Relaxed structures: Fm-3m Pb(110) on R-3c TeO3(01-12)

3 cells of Pb(110) on 2 of TeO3(01-12), with [001] along [2-1-10]; the film is strained by −1.6% and −1.6% in the plane and +2.4% along its normal. The learned potential PET-MAD placed the film on the substrate, for up to three pairs of terminations. DFT then relaxed up to 6 Å on each side of the interface, with the rest of the substrate held and the rest of the film rigid, and the same atoms of each slab alone.

The interface (O72Pb21Te24), relaxed in r2SCAN+rVV10:
117
Lattice="4.883 0 0 0 10.3623 0 0 0 48" pbc="T T F"
O 1.808 4.127 7.36
O 1.808 9.308 7.36
O 3.468 2.418 8.531
O 3.468 7.599 8.531
O 4.136 5.045 8.634
O 4.136 10.226 8.634
Te 2.454 4.055 9.035
Te 2.454 9.236 9.035
Te 4.869 1.45 9.384
Te 4.869 6.631 9.384
O 1.648 0.573 9.669
O 1.648 5.754 9.669
O 0.911 3.06 9.764
O 0.911 8.241 9.764
O 3.135 3.898 10.901
O 3.135 9.079 10.901
O 4.087 1.294 11.068
O 4.087 6.475 11.068
O 1.568 2.102 12.243
O 0.856 4.711 12.227
O 1.568 7.283 12.243
O 0.856 9.892 12.227
Te 2.444 3.747 12.737
Te 2.444 8.928 12.737
Te 0.004 1.151 12.816
Te 0.004 6.332 12.816
O 3.319 0.186 13.292
O 4.005 2.777 13.292
O 3.319 5.368 13.292
O 4.005 7.958 13.292
O 0.686 1.013 14.567
O 1.755 3.604 14.567
O 0.686 6.194 14.567
O 1.755 8.785 14.567
O 3.319 1.84 15.842
O 4.005 4.431 15.842
O 3.319 7.021 15.842
O 4.005 9.612 15.842
Te 0 0.869 16.341
Te 2.442 3.459 16.341
Te 0 6.05 16.341
Te 2.442 8.64 16.341
O 0.877 2.487 16.84
O 1.564 5.078 16.84
O 0.877 7.668 16.84
O 1.564 10.259 16.84
O 4.196 0.724 18.115
O 3.128 3.314 18.115
O 4.196 5.905 18.115
O 3.128 8.495 18.115
O 1.564 1.551 19.39
O 0.877 4.141 19.39
O 1.564 6.732 19.39
O 0.877 9.323 19.39
Te 0 0.579 19.889
Te 2.442 3.17 19.889
Te 0 5.76 19.889
Te 2.442 8.351 19.889
O 4.005 2.198 20.388
O 3.319 4.788 20.388
O 4.005 7.379 20.388
O 3.319 9.97 20.388
O 0.686 0.434 21.663
O 1.755 3.025 21.663
O 0.686 5.615 21.663
O 1.755 8.206 21.663
O 3.319 1.261 22.938
O 4.005 3.852 22.938
O 3.319 6.443 22.938
O 4.005 9.033 22.938
Te 0 0.292 23.433
Te 0.002 5.471 23.439
Te 2.446 2.881 23.451
Te 2.446 8.06 23.456
O 0.865 1.921 23.928
O 1.587 4.52 23.918
O 1.573 9.69 23.931
O 0.878 7.096 23.953
O 4.162 0.165 25.209
O 4.186 5.371 25.217
O 3.15 2.74 25.252
O 3.151 7.939 25.277
O 1.705 0.765 26.248
O 0.817 3.452 26.242
O 0.813 8.642 26.339
O 1.708 5.968 26.394
Te 0.138 5.064 26.916
Te 0.129 10.303 26.9
Te 2.352 2.464 26.973
Te 2.387 7.717 27.019
O 4.195 1.573 27.534
O 3.43 4.139 27.546
O 4.185 6.632 27.652
O 3.572 9.33 27.706
O 0.763 4.673 28.729
O 0.922 10.28 28.702
Pb 2.805 5.326 29.433
Pb 0.385 2.109 29.592
Pb 4.873 8.512 29.743
Pb 2.773 0.102 31.549
Pb 2.775 3.369 32.054
Pb 2.574 7.211 32.177
Pb 0.244 5.282 33.506
Pb 0.303 1.787 33.556
Pb 0.192 8.878 33.576
Pb 2.7 0.1 35.401
Pb 2.7 3.554 35.401
Pb 2.7 7.008 35.401
Pb 0.259 1.831 37.165
Pb 0.259 5.285 37.165
Pb 0.259 8.739 37.165
Pb 2.7 0.105 39.019
Pb 2.7 3.559 39.019
Pb 2.7 7.013 39.019
Pb 0.259 1.829 40.564
Pb 0.259 5.283 40.564
Pb 0.259 8.737 40.564

The strained slab of Fm-3m Pb(110) alone (Pb21), relaxed in r2SCAN+rVV10:
21
Lattice="4.883 0 0 0 10.3623 0 0 0 24" pbc="T T F"
Pb 0.36 1.847 6.857
Pb 0.36 5.301 6.857
Pb 0.36 8.755 6.857
Pb 2.802 0.12 8.422
Pb 2.802 3.574 8.422
Pb 2.802 7.028 8.422
Pb 0.36 1.847 10.125
Pb 0.36 5.301 10.125
Pb 0.36 8.755 10.125
Pb 2.802 0.118 12.01
Pb 2.802 3.572 12.01
Pb 2.802 7.026 12.01
Pb 0.361 1.849 13.774
Pb 0.361 5.303 13.774
Pb 0.361 8.757 13.774
Pb 2.801 0.123 15.628
Pb 2.801 3.577 15.628
Pb 2.801 7.031 15.628
Pb 0.361 1.846 17.173
Pb 0.361 5.3 17.173
Pb 0.361 8.755 17.173
